Relaxed structures from a DFT study of interstitial H in amorphous InGaZnO4 of low density (5.53 g/cm³)

They can include metastable forms and reference structures, such as a clean host or a free molecule. Learned potentials proposed many of the starting structures, and made any amorphous part.

A periodic cell (24 Ga, 1 H, 24 In, 96 O and 24 Zn atoms, charge -1), relaxed in r2SCAN:
169
Lattice="13.157 0 0 0 13.157 0 0 0 13.157" pbc="T T T"
In 4.791 8.413 0.337
O 7.866 12.326 0.272
Zn 3.603 12.931 0.319
Zn 0.463 13.12 0.27
O 8.784 4.964 0.492
O 3.401 1.663 0.656
Zn 4.995 2.925 0.687
O 2.608 4.86 0.661
In 2.226 10.2 0.729
Ga 9.468 13.146 0.742
O 6.458 1.737 0.768
Zn 9.524 8.386 0.775
In 7.956 3.119 0.919
O 10.873 6.894 0.904
Ga 12.007 10.325 0.931
In 6.207 11.399 1.076
In 6.982 6.282 1.283
O 12.473 12.039 1.386
O 3.099 8.452 1.489
O 4.06 11.47 1.521
In 10.628 4.806 1.635
O 5.995 4.415 1.723
O 0.655 6.317 1.656
Ga 0.131 2.424 1.803
Zn 12.495 7.576 1.999
O 11.636 2.996 2.122
O 5.791 7.917 2.134
O 1.069 0.891 2.332
O 10.001 0.344 2.396
Ga 1.983 5.284 2.424
O 9.005 9.272 2.357
O 11.838 9.273 2.45
Zn 2.756 1.942 2.484
O 1.434 10.615 2.612
O 1.444 3.479 2.693
O 9.027 3.603 2.798
O 8.01 6.588 3.018
O 6.578 10.773 3.001
Zn 10.289 2.108 3.197
O 4.368 2.757 3.238
O 3.614 5.747 3.22
Ga 5.008 4.501 3.303
In 3.996 7.978 3.343
In 0.334 12.293 3.263
Zn 3.667 11.779 3.42
O 11.459 5.491 3.511
In 7.283 8.68 3.481
Ga 10.291 9.242 3.676
H 11.227 6.403 3.878
O 5.017 13.108 3.977
O 2.001 7.891 4.141
Zn 10.06 12.651 4.118
Ga 1.805 9.78 4.226
O 3.652 10.006 4.318
Ga 6.585 12.103 4.264
In 8.372 5.04 4.369
O 2.1 12.322 4.529
O 11.142 7.837 4.618
O 8.105 13.034 4.585
Ga 4.666 1.615 4.698
O 10.465 10.83 4.714
Zn 1.527 3.16 4.799
O 6.025 4.896 4.798
O 1.117 5.134 4.767
O 12.195 12.92 4.764
O 5.56 8.174 4.867
O 10.3 1.457 5.034
Ga 12.384 4.736 4.982
O 8.682 8.781 4.998
O 12.77 2.931 5.19
O 0.317 10.067 5.184
O 2.856 1.841 5.263
Ga 1.933 6.654 5.514
Zn 12.704 8.357 5.498
In 8.287 1.606 5.698
O 6.008 2.013 5.822
Zn 5.423 6.519 5.755
Zn 4.969 9.852 5.759
O 6.366 11.145 5.796
O 8.316 3.632 5.944
Zn 12.159 11.306 5.856
Ga 2.068 0.262 5.959
Ga 12.025 1.342 5.956
In 9.638 6.985 6.061
Zn 9.245 10.232 6.119
O 11.617 5.662 6.323
O 3.543 6.329 6.304
O 0.727 7.444 6.638
O 0.509 0.681 6.813
In 6.438 3.824 6.802
Zn 7.071 12.143 7.227
O 9.757 8.669 7.493
O 8.134 0.702 7.593
O 5.927 5.788 7.589
O 4.419 10.232 7.631
O 11.821 10.728 7.599
O 2.942 13.059 7.575
O 11.177 1.465 7.694
O 8.666 11.151 7.729
In 12.995 5.996 7.895
O 6.932 8.467 8.069
O 8.928 6.01 8.163
Zn 9.763 13.1 8.246
In 3.662 6.017 8.347
Ga 4.202 11.952 8.311
Ga 7.275 6.66 8.543
Zn 11.471 9.057 8.463
O 5.799 12.848 8.488
Ga 8.473 9.509 8.553
O 6.622 2.968 8.67
O 1.648 5.675 8.726
In 1.42 0.841 8.848
O 0.604 2.732 8.805
Ga 11.905 2.742 8.836
Ga 5.281 9.092 8.775
O 11.623 4.558 8.893
O 11.713 7.249 8.944
Ga 6.887 1.154 9.069
Ga 10.436 5.939 9.198
Zn 12.326 11.651 9.154
O 3.868 4.266 9.388
O 4.04 7.84 9.381
Zn 1.868 3.982 9.613
O 10.594 12.438 9.804
O 0.628 12.464 9.94
O 3.648 11.76 10.085
O 6.046 9.893 10.193
O 11.888 9.914 10.331
O 8.142 0.65 10.402
In 5.524 3.555 10.406
O 7.044 6.82 10.351
O 8.873 9.564 10.352
O 1.46 9.316 10.457
O 2.603 1.506 10.56
O 5.672 1.469 10.642
O 11.433 2.322 10.597
Zn 4.131 0.382 10.758
Ga 2.908 8.257 10.822
Zn 1.858 11.294 10.814
O 10.023 6.04 11.01
In 10.073 0.933 11.141
In 10.253 10.865 11.284
In 7.287 8.702 11.409
Ga 13.051 8.974 11.391
Zn 4.937 10.846 11.422
O 1.091 4.103 11.453
O 7.102 3.849 11.73
In 8.11 5.593 11.695
O 2.713 6.67 11.757
O 12.798 7.177 11.768
Zn 12.486 3.221 11.874
O 3.592 9.484 12.075
In 6.982 0.711 12.184
O 4.25 3.747 12.159
In 2.334 2.642 12.285
Ga 11.253 6.345 12.315
O 5.215 12.537 12.384
O 10.56 12.563 12.511
Ga 3.906 5.502 12.638
In 0.953 5.814 12.731
O 1.959 12.049 12.738
O 5.397 6.502 12.887
O 8.075 7.471 12.914
O 6.24 9.788 12.907
O 9.107 1.647 12.989
O 11.984 4.748 12.968
O 10.628 9.727 12.993
O 0.369 1.953 13.126
O 0.299 9.621 13.101

A periodic cell (24 Ga, 1 H, 24 In, 96 O and 24 Zn atoms, charge -1), relaxed in HSE06:
169
Lattice="13.157 0 0 0 13.157 0 0 0 13.157" pbc="T T T"
In 4.786 8.427 0.348
O 7.823 12.359 0.305
Zn 3.619 12.936 0.319
Zn 0.486 13.128 0.296
O 8.786 4.954 0.485
O 3.409 1.678 0.636
O 2.621 4.864 0.637
O 6.47 1.781 0.74
Zn 5.004 2.959 0.653
In 2.223 10.213 0.738
Zn 9.535 8.383 0.777
Ga 9.44 13.153 0.75
In 7.976 3.122 0.93
O 10.868 6.87 0.895
Ga 12.014 10.327 0.944
In 6.207 11.379 1.092
In 6.966 6.291 1.277
O 12.484 12.04 1.397
O 3.111 8.489 1.504
O 4.078 11.479 1.522
In 10.627 4.799 1.636
O 0.682 6.326 1.628
O 5.987 4.435 1.717
Ga 0.141 2.446 1.8
Zn 12.485 7.552 1.979
O 11.642 3.001 2.117
O 5.788 7.934 2.136
O 1.072 0.911 2.327
O 9.982 0.342 2.399
Ga 2.01 5.293 2.382
O 9.007 9.247 2.367
O 11.835 9.254 2.442
Zn 2.764 1.979 2.455
O 1.436 10.635 2.615
O 1.448 3.504 2.69
O 9.04 3.617 2.794
O 7.973 6.576 3.011
O 6.598 10.78 3.012
Zn 10.295 2.105 3.196
O 4.361 2.781 3.25
O 3.618 5.758 3.207
Ga 5.014 4.515 3.3
In 4.002 7.988 3.347
In 0.352 12.318 3.265
Zn 3.678 11.785 3.429
O 11.492 5.503 3.499
In 7.289 8.668 3.485
Ga 10.291 9.239 3.682
H 11.235 6.394 3.877
O 5.025 13.14 3.936
Zn 10.052 12.649 4.121
O 2.017 7.889 4.151
Ga 1.808 9.775 4.211
O 3.646 10.008 4.314
Ga 6.573 12.12 4.264
In 8.374 5.056 4.379
O 2.107 12.35 4.522
O 11.139 7.843 4.63
O 8.098 13.03 4.606
Ga 4.668 1.628 4.692
O 10.477 10.829 4.712
Zn 1.533 3.173 4.816
O 6.023 4.901 4.798
O 1.117 5.128 4.827
O 12.213 12.919 4.765
O 5.556 8.174 4.865
O 10.301 1.443 5.036
Ga 12.391 4.736 4.988
O 8.68 8.792 4.999
O 12.767 2.929 5.183
O 0.34 10.063 5.187
O 2.868 1.852 5.276
Ga 1.935 6.659 5.529
Zn 12.709 8.364 5.498
In 8.292 1.595 5.709
O 6.006 2.019 5.817
Zn 5.425 6.517 5.763
Zn 4.959 9.85 5.762
O 6.268 11.223 5.807
Ga 12.034 1.341 5.95
O 8.302 3.611 5.916
Zn 12.182 11.298 5.852
Ga 2.082 0.275 5.961
In 9.63 6.979 6.046
Zn 9.3 10.207 6.141
O 11.617 5.657 6.322
O 3.546 6.353 6.32
O 0.72 7.443 6.641
O 0.524 0.691 6.808
In 6.448 3.817 6.791
Zn 7.074 12.139 7.236
O 9.743 8.645 7.509
O 8.139 0.699 7.602
O 5.94 5.77 7.589
O 4.418 10.214 7.646
O 11.81 10.709 7.593
O 2.945 13.049 7.575
O 11.187 1.455 7.691
O 8.646 11.122 7.723
In 12.982 5.995 7.883
O 6.921 8.453 8.085
O 8.923 5.994 8.183
In 3.643 6.013 8.344
Ga 4.208 11.939 8.303
Zn 9.78 13.124 8.253
Zn 11.457 9.039 8.481
O 5.798 12.843 8.505
O 6.606 2.954 8.65
Ga 7.276 6.647 8.55
Ga 8.458 9.495 8.56
O 1.637 5.629 8.666
In 1.423 0.819 8.843
O 0.593 2.69 8.836
Ga 11.9 2.726 8.848
Ga 5.271 9.072 8.787
O 11.62 4.537 8.878
O 11.71 7.224 8.948
Ga 6.886 1.153 9.072
Ga 10.436 5.913 9.196
Zn 12.306 11.63 9.159
O 3.87 4.278 9.383
O 4.02 7.826 9.379
Zn 1.861 3.965 9.595
O 10.581 12.433 9.818
O 0.632 12.44 9.908
O 3.651 11.752 10.075
O 6.027 9.86 10.21
O 11.877 9.899 10.346
O 8.134 0.668 10.421
In 5.526 3.558 10.38
O 7.062 6.831 10.356
O 8.851 9.581 10.361
O 1.456 9.312 10.472
O 2.605 1.488 10.555
O 5.676 1.483 10.64
O 11.412 2.31 10.606
Zn 4.148 0.377 10.73
Ga 2.904 8.26 10.826
Zn 1.863 11.299 10.811
O 10.032 6.016 11.012
In 10.059 0.926 11.158
In 10.248 10.854 11.29
O 1.102 4.094 11.449
In 7.282 8.697 11.416
Ga 13.051 8.973 11.407
Zn 4.932 10.844 11.425
O 7.087 3.893 11.685
In 8.121 5.602 11.694
O 2.701 6.667 11.743
O 12.797 7.18 11.791
Zn 12.494 3.204 11.873
O 4.246 3.761 12.13
O 3.591 9.474 12.082
In 6.964 0.715 12.187
In 2.347 2.635 12.26
Ga 11.26 6.323 12.313
O 5.21 12.546 12.365
O 10.505 12.548 12.513
Ga 3.905 5.511 12.608
In 0.957 5.802 12.715
O 1.969 12.048 12.749
O 5.375 6.525 12.897
O 8.069 7.468 12.915
O 6.239 9.787 12.915
O 9.111 1.653 13.001
O 11.995 4.739 12.966
O 10.636 9.736 13.001
O 0.388 1.962 13.131
O 0.303 9.637 13.104

A periodic cell (24 Ga, 24 In, 96 O and 24 Zn atoms), relaxed in r2SCAN:
168
Lattice="13.157 0 0 0 13.157 0 0 0 13.157" pbc="T T T"
O 10.622 9.771 0.015
O 7.92 12.268 0.207
Zn 3.629 12.931 0.347
In 4.856 8.401 0.386
Zn 0.461 13.069 0.432
O 8.761 5.005 0.504
O 3.366 1.639 0.736
O 6.467 1.708 0.69
In 7.945 3.115 0.688
O 2.615 4.82 0.679
In 2.274 10.199 0.745
Ga 9.496 13.131 0.718
Zn 4.971 2.848 0.822
O 10.848 6.888 0.854
Zn 9.559 8.386 0.921
Ga 12.09 10.193 1.079
In 6.277 11.405 1.126
In 7.002 6.268 1.313
O 3.18 8.484 1.538
O 12.482 11.927 1.537
In 10.626 4.787 1.615
O 0.684 6.348 1.648
O 4.178 11.524 1.567
Ga 0.106 2.427 1.807
O 6.027 4.406 1.834
O 11.574 2.929 2.022
O 5.886 7.897 2.194
O 9.941 0.263 2.404
O 0.963 0.862 2.352
Ga 1.939 5.272 2.428
Zn 12.286 7.211 2.375
Zn 2.672 1.856 2.573
O 8.94 3.432 2.649
O 11.97 9.117 2.588
O 1.604 10.724 2.631
O 1.418 3.462 2.731
O 9.167 9.074 2.668
O 6.743 10.756 3.023
Zn 10.277 2.038 3.118
O 8.049 6.454 3.108
O 4.367 2.688 3.199
O 3.56 5.764 3.229
Ga 4.875 4.481 3.302
O 11.491 5.613 3.328
In 4.038 8.008 3.381
Zn 3.675 11.826 3.441
In 0.329 12.256 3.42
In 7.386 8.533 3.644
Ga 10.568 9.267 3.852
In 7.98 4.675 4.025
O 2.046 7.95 4.172
Ga 1.83 9.789 4.205
Zn 9.985 12.664 4.163
O 5.074 13.063 4.191
Ga 6.673 12.079 4.282
O 3.684 10.075 4.39
O 2.182 12.631 4.447
Ga 4.701 1.64 4.743
O 8.095 13.124 4.684
O 5.908 4.898 4.797
Ga 12.287 4.851 4.79
O 1.057 5.228 4.751
O 12.043 12.947 4.821
Zn 1.489 3.253 4.869
O 5.567 8.186 4.891
O 10.242 10.844 4.872
O 10.277 1.625 5.006
O 0.378 10.432 5.072
O 12.729 3.039 5.172
O 11.366 8.272 5.181
O 2.928 2.025 5.37
O 8.535 8.334 5.377
Ga 1.88 6.72 5.524
In 8.333 1.749 5.728
O 6.095 2.147 5.78
Zn 5.358 6.548 5.786
Zn 5.054 9.908 5.766
O 6.703 10.955 5.773
Ga 11.993 1.441 5.939
O 8.317 3.858 5.866
Zn 11.948 11.379 5.935
Ga 2.096 0.42 5.971
Zn 8.822 10.131 6.093
O 11.51 5.625 6.249
Zn 12.894 8.946 6.177
O 3.498 6.339 6.32
In 10.044 7.229 6.413
O 0.503 0.792 6.771
In 6.442 3.924 6.846
O 0.786 7.498 6.754
Zn 7.066 12.272 7.138
O 8.141 0.839 7.588
O 5.96 5.887 7.585
O 4.481 10.33 7.61
O 12.218 10.436 7.56
O 2.922 13.122 7.585
O 11.149 1.468 7.682
In 12.973 5.919 7.79
O 9.68 8.888 7.755
O 8.634 11.305 7.761
O 8.945 6.097 8.022
O 6.92 8.609 8.1
Ga 4.197 12.031 8.312
Zn 9.691 13.09 8.293
In 3.595 6.066 8.367
O 5.784 12.963 8.364
Ga 7.316 6.814 8.488
O 11.566 7.189 8.64
O 6.646 3.059 8.693
O 1.599 5.595 8.677
Zn 11.343 9.074 8.709
Ga 8.374 9.752 8.712
O 0.599 2.733 8.842
Ga 11.906 2.713 8.832
O 11.595 4.524 8.828
Ga 5.257 9.167 8.8
In 1.412 0.856 8.864
Ga 6.897 1.221 9.045
Zn 12.363 11.561 9.127
Ga 10.399 5.862 9.169
O 4.026 7.895 9.386
O 3.888 4.366 9.474
Zn 1.882 3.968 9.661
O 10.656 12.366 9.77
O 0.647 12.433 9.897
O 3.672 11.796 10.084
O 6.065 9.943 10.217
O 8.178 0.618 10.337
O 7.161 6.919 10.319
O 11.897 9.875 10.428
In 5.533 3.579 10.457
O 1.5 9.344 10.505
O 8.856 9.733 10.488
O 2.615 1.547 10.582
O 5.711 1.484 10.605
O 11.434 2.337 10.596
Zn 4.137 0.425 10.789
Zn 1.882 11.339 10.849
Ga 2.938 8.27 10.873
O 10.035 6.055 10.968
In 10.116 0.905 11.098
In 10.325 10.884 11.426
O 1.112 4.105 11.487
In 7.311 8.763 11.469
Ga 13.123 8.961 11.458
Zn 4.934 10.865 11.454
O 7.167 3.898 11.728
In 8.122 5.684 11.712
O 12.812 7.155 11.685
O 2.736 6.672 11.79
Zn 12.514 3.193 11.892
In 7.004 0.639 12.128
O 3.637 9.48 12.126
O 4.304 3.714 12.233
Ga 11.271 6.349 12.298
In 2.341 2.645 12.351
O 5.208 12.569 12.356
O 10.672 12.618 12.526
Ga 3.914 5.476 12.669
In 0.951 5.825 12.758
O 1.973 12.047 12.783
O 9.112 1.6 12.917
O 11.977 4.744 12.943
O 5.418 6.478 12.92
O 6.249 9.812 12.948
O 8.079 7.525 12.986
O 0.381 1.931 13.142
O 0.348 9.602 13.151
